Relaxed structures: PdSi2P3

One point defect at a time was put into PdSi2P3: P vacancy (next to 1 Pd and 3 Si); Si interstitial. The perfect cell has 30 atoms. Its lattice was held, and the atoms relaxed.

A neutral P vacancy (next to 1 Pd and 3 Si) in PdSi2P3 (Imm2), 30-atom cell, relaxed in r2SCAN:
29
Lattice="5.3213 5.6583 2.7425 5.3213 -5.6583 2.7425 7.0951 0 -5.485" pbc="T T T"
Pd 7.3 -0.008 -5.35
P 8.982 -0.156 -3.79
Si 8.808 1.897 -2.847
Si 9.465 -2.091 -2.471
P 6.938 1.958 -1.551
P 7.257 -1.975 -1.456
P 14.004 -1.963 -1.506
P 10.608 1.988 -1.45
P 10.638 -5.618 -1.365
P 14.277 1.933 -1.361
Si 10.431 -3.59 -0.281
Si 7.061 -3.747 -0.051
Pd 7.093 0.023 -0.093
Si 7.073 3.683 -0.055
Si 10.728 3.806 -0.06
Pd 14.081 -0.051 -0.017
Pd 3.445 -0.001 0.042
Pd 10.713 0.2 0.101
P 5.293 -3.755 1.345
P 8.837 -3.773 1.326
P 8.893 3.697 1.32
P 5.285 3.764 1.338
P 8.843 -0.054 1.401
P 5.337 0.1 1.38
P 12.434 -0.05 1.534
Si 5.041 -1.817 2.546
Si 8.787 -1.932 2.676
Si 8.875 1.833 2.651
Si 5.347 1.953 2.717

A neutral P vacancy (next to 1 Pd and 3 Si) in PdSi2P3 (Imm2), 30-atom cell, relaxed in PBEsol:
29
Lattice="5.287 5.6426 2.7329 5.287 -5.6426 2.7329 7.0494 0 -5.4658" pbc="T T T"
Pd 7.265 -0.008 -5.347
P 8.926 -0.17 -3.767
Si 8.749 1.893 -2.845
Si 9.445 -2.077 -2.438
P 13.9 -1.936 -1.491
P 6.885 1.931 -1.541
P 10.565 -5.59 -1.392
P 7.228 -1.954 -1.45
P 10.531 1.969 -1.425
P 14.188 1.925 -1.33
Si 10.367 -3.55 -0.301
Si 7.013 -3.732 -0.05
Pd 7.037 0.015 -0.116
Si 10.663 3.81 -0.065
Pd 3.414 -0.004 0.03
Pd 13.966 -0.046 -0.038
Si 7.028 3.654 -0.044
Pd 10.66 0.171 0.071
P 8.792 -3.779 1.327
P 8.842 3.705 1.339
P 5.261 -3.764 1.37
P 8.791 -0.057 1.365
P 5.297 0.108 1.366
P 5.245 3.774 1.353
P 12.349 -0.06 1.538
Si 4.986 -1.806 2.544
Si 8.823 1.82 2.642
Si 8.726 -1.925 2.661
Si 5.312 1.951 2.718

A neutral Si interstitial in PdSi2P3 (Imm2), 30-atom cell, relaxed in r2SCAN:
31
Lattice="5.3213 5.6583 2.7425 5.3213 -5.6583 2.7425 7.0951 0 -5.485" pbc="T T T"
P 8.703 0 -3.826
Si 8.913 -1.932 -2.772
Si 8.913 1.932 -2.772
P 7.131 -1.982 -1.414
P 10.67 -1.945 -1.377
P 14.198 -1.935 -1.445
P 10.67 1.945 -1.377
P 14.198 1.935 -1.445
P 7.131 1.982 -1.414
Si 5.205 0 -1.114
Si 10.671 -3.882 -0.16
Si 10.671 3.882 -0.16
Pd 0.159 0 -0.099
Pd 10.852 0 -0.051
Pd 14.047 0 -0.112
Si 7.066 -3.785 -0.038
Pd 3.217 0 -0.028
Pd 7.135 0 0.043
Si 7.066 3.785 -0.038
P 15.962 0 1.145
P 5.309 -3.71 1.342
P 8.865 -3.666 1.307
P 5.309 3.71 1.342
P 8.865 3.666 1.307
P 9.042 0 1.426
P 5.219 0 1.5
P 12.482 0 1.529
Si 5.308 -1.893 2.678
Si 8.891 -1.836 2.675
Si 8.891 1.836 2.675
Si 5.308 1.893 2.678

A neutral Si interstitial in PdSi2P3 (Imm2), 30-atom cell, relaxed in PBEsol:
31
Lattice="5.287 5.6426 2.7329 5.287 -5.6426 2.7329 7.0494 0 -5.4658" pbc="T T T"
P 8.644 0 -3.792
Si 8.861 -1.943 -2.757
Si 8.861 1.943 -2.757
P 7.083 -1.956 -1.393
P 10.607 -1.924 -1.35
P 14.108 -1.914 -1.44
P 10.607 1.924 -1.35
P 14.108 1.914 -1.44
P 7.083 1.956 -1.393
Si 5.16 0 -1.138
Si 10.607 -3.875 -0.177
Si 10.607 3.875 -0.177
Pd 0.181 0 -0.098
Pd 10.818 0 -0.055
Pd 13.929 0 -0.133
Si 7.02 -3.764 -0.028
Pd 3.159 0 -0.035
Pd 7.086 0 0.05
Si 7.02 3.764 -0.028
P 15.851 0 1.105
P 8.816 -3.665 1.317
P 8.816 3.665 1.317
P 5.271 -3.718 1.358
P 8.999 0 1.387
P 5.271 3.718 1.358
P 5.15 0 1.467
P 12.418 0 1.546
Si 5.267 -1.883 2.661
Si 8.84 -1.823 2.658
Si 8.84 1.823 2.658
Si 5.267 1.883 2.661
